Relaxed surfaces of AlSbGe8 (Imm2)

Miller indices refer to the conventional cell with roughly a = 4.1 Å, b = 20.4 Å, c = 5.8 Å. A slab's termination, or an adsorbate's site, needn't be the most stable one. Unless it was free, the lattice is the bulk crystal's, which may come from another functional.

A (010) slab (2 Al, 16 Ge and 2 Sb atoms), relaxed in r2SCAN+rVV10 with the first 8 atoms held:
20
Lattice="4.0629 0 0 0 5.7584 0 0 0 32.6127" pbc="T T F"
Ge 0 0.084 13.024
Ge 2.031 1.475 13.136
Al 2.031 2.758 15.25
Sb 0 4.406 15.25
Ge 2.031 1.475 17.363
Ge 0 0.084 17.475
Ge 2.031 2.886 19.369
Ge 0 4.295 19.38
Ge 0 4.499 6.916
Ge 2.031 3.305 7.67
Ge 2.031 1.39 9.14
Ge 0 5.741 9.106
Ge 2.031 2.896 11.13
Ge 0 4.306 11.106
Ge 0 0.008 21.347
Ge 2.031 1.429 21.363
Ge 2.031 2.916 23.333
Ge 0 4.323 23.352
Al 0 0.368 25.01
Sb 2.031 1.808 25.786

A (010) slab (4 Al, 32 Ge and 4 Sb atoms), relaxed in r2SCAN+rVV10:
40
Lattice="4.0629 0 0 0 11.5167 0 0 0 34.7263" pbc="T T F"
Sb 2.031 7.525 6.845
Al 0 6.161 7.726
Ge 0 10.281 8.946
Ge 2.031 8.787 9.237
Ge 0 4.254 9.285
Ge 2.031 2.95 9.597
Ge 2.031 7.207 11.163
Ge 0 11.367 11.179
Ge 2.031 1.258 11.326
Ge 0 5.775 11.303
Ge 0 4.251 13.235
Ge 2.031 8.576 13.222
Ge 0 9.984 13.213
Ge 2.031 2.848 13.25
Ge 0 0.006 15.124
Ge 0 5.793 15.148
Ge 2.031 1.399 15.246
Ge 2.031 7.183 15.24
Al 2.031 2.692 17.363
Sb 0 4.34 17.363
Al 2.031 8.46 17.363
Sb 0 10.112 17.363
Ge 2.031 1.399 19.48
Ge 2.031 7.183 19.486
Ge 0 0.006 19.602
Ge 0 5.793 19.578
Ge 2.031 2.848 21.476
Ge 0 4.251 21.491
Ge 2.031 8.576 21.504
Ge 0 9.984 21.514
Ge 2.031 1.258 23.401
Ge 0 5.775 23.424
Ge 0 11.367 23.548
Ge 2.031 7.207 23.564
Ge 2.031 2.95 25.13
Ge 0 4.254 25.441
Ge 2.031 8.787 25.489
Ge 0 10.281 25.78
Al 0 6.161 27
Sb 2.031 7.525 27.882

A (101) slab (4 Al, 32 Ge and 4 Sb atoms), relaxed in r2SCAN+rVV10 with the first 20 atoms held:
40
Lattice="7.0474 0 0 -3.5237 10.2232 0 0 0 25.1315" pbc="T T F"
Sb 4.782 0 10.524
Ge 1.216 2.114 10.494
Ge 4.691 4.13 10.46
Ge 1.167 6.093 10.46
Ge -2.308 8.11 10.494
Al 2.264 0 11.234
Ge 2.369 4.12 11.308
Ge -1.155 6.103 11.308
Ge 5.955 2.225 11.352
Ge 2.431 7.998 11.352
Sb 2.44 0 13.844
Ge 5.921 2.114 13.814
Ge 2.348 4.13 13.78
Ge -1.175 6.093 13.78
Ge 2.397 8.11 13.814
Al 6.969 0 14.554
Ge 0.026 4.12 14.627
Ge 3.55 6.103 14.627
Ge 3.613 2.225 14.672
Ge 0.089 7.998 14.672
Sb 0.354 0 6.754
Ge 0.048 4.111 6.896
Ge 3.572 6.112 6.896
Al 4.948 0 7.797
Ge 3.631 2.127 7.752
Ge 0.108 8.096 7.752
Ge 1.194 2.2 8.019
Ge 4.83 4.237 7.958
Ge 1.307 5.987 7.958
Ge -2.329 8.023 8.019
Ge 0.11 3.969 17.133
Ge 3.634 6.254 17.133
Ge 3.424 2.114 17.175
Ge -0.1 8.109 17.175
Sb 0.213 0 17.25
Al 4.68 0 17.469
Ge 4.745 4.113 17.478
Ge 1.221 6.11 17.478
Ge 1.27 2.187 18.449
Ge -2.254 8.036 18.449

A (031) slab (3 Al, 24 Ge and 3 Sb atoms), relaxed in r2SCAN+rVV10 with the first 12 atoms held:
30
Lattice="4.0629 0 0 2.0315 13.3836 0 0 0 27.523" pbc="T T F"
Ge 4.063 9.88 11.539
Ge 4.063 7.426 11.586
Al 2.031 13.306 12.145
Ge 2.031 10.863 12.529
Ge 2.031 3.612 13.065
Sb 2.031 0.986 13.404
Ge 4.063 6.868 13.982
Ge 4.063 4.425 14.2
Ge 2.031 10.241 14.902
Ge 2.031 7.785 15.052
Ge 2.031 0.213 15.937
Ge 4.063 11.142 15.984
Ge 4.063 5.019 7.426
Ge 2.031 6.431 7.95
Al 2.031 8.829 8.429
Ge 4.063 13.298 8.599
Sb 4.063 10.492 8.942
Ge 4.063 3.381 9.472
Ge 4.063 0.832 9.709
Ge 2.031 6.556 10.491
Ge 2.031 4.079 10.7
Al 4.063 3.729 16.571
Ge 4.063 1.182 16.914
Ge 2.031 7.455 17.6
Sb 2.031 4.659 18.021
Ge 4.063 10.929 18.442
Ge 4.063 8.301 18.895
Ge 2.031 12.389 18.882
Ge 4.063 1.404 19.435
Ge 2.031 2.763 20.187

A (011) slab (6 Al, 48 Ge and 6 Sb atoms), relaxed in r2SCAN+rVV10 with the first 30 atoms held:
60
Lattice="8.1258 0 0 2.0315 10.6209 0 0 0 30.9082" pbc="T T F"
Al 2.031 10.588 11.443
Al 6.094 10.588 11.443
Ge 2.031 4.359 11.802
Ge 6.094 4.359 11.802
Ge 2.031 6.657 12.683
Ge 6.094 6.657 12.683
Sb 2.031 0.414 13.029
Sb 6.094 0.414 13.029
Ge 2.031 2.945 13.808
Ge 6.094 2.945 13.808
Ge 4.063 7.029 14.041
Ge 8.126 7.029 14.041
Ge 4.063 9.282 15.015
Ge 8.126 9.282 15.015
Ge 4.063 3.215 15.178
Ge 8.126 3.215 15.178
Ge 4.063 5.528 15.992
Ge 8.126 5.528 15.992
Ge 2.031 9.767 16.324
Ge 6.094 9.767 16.324
Al 4.063 1.528 16.986
Al 8.126 1.528 16.986
Ge 2.031 5.92 17.345
Ge 6.094 5.92 17.345
Ge 2.031 8.218 18.225
Ge 6.094 8.218 18.225
Sb 2.031 1.975 18.572
Sb 6.094 1.975 18.572
Ge 2.031 4.506 19.351
Ge 6.094 4.506 19.351
Ge 6.071 4.036 6.941
Sb 7.586 9.631 7.25
Sb 4.663 9.5 7.326
Ge 6.033 1.603 8.151
Ge 4.786 5.443 8.632
Ge 7.396 5.476 8.626
Ge 2.126 1.036 8.716
Ge 8.026 7.847 9.306
Ge 4.174 7.751 9.366
Ge 8.059 1.653 9.604
Ge 4.172 1.778 9.735
Ge 8.124 3.984 10.444
Ge 4.065 4.056 10.504
Ge 2.026 8.177 10.645
Ge 6.109 8.218 10.803
Ge 8.139 8.588 19.547
Ge 4.053 8.533 19.568
Ge 2.098 0.159 20.534
Ge 6.075 0.235 20.567
Ge 4.053 4.712 20.81
Ge 8.134 4.832 20.767
Ge 4.296 7.136 21.626
Ge 8.021 7.224 21.594
Ge 8.208 0.511 21.894
Ge 4.04 0.17 22.066
Al 4.753 2.584 22.112
Al 7.336 2.833 22.052
Ge 2.102 7.88 22.492
Ge 6.177 8.265 23.076
Ge 9.262 9.71 23.703
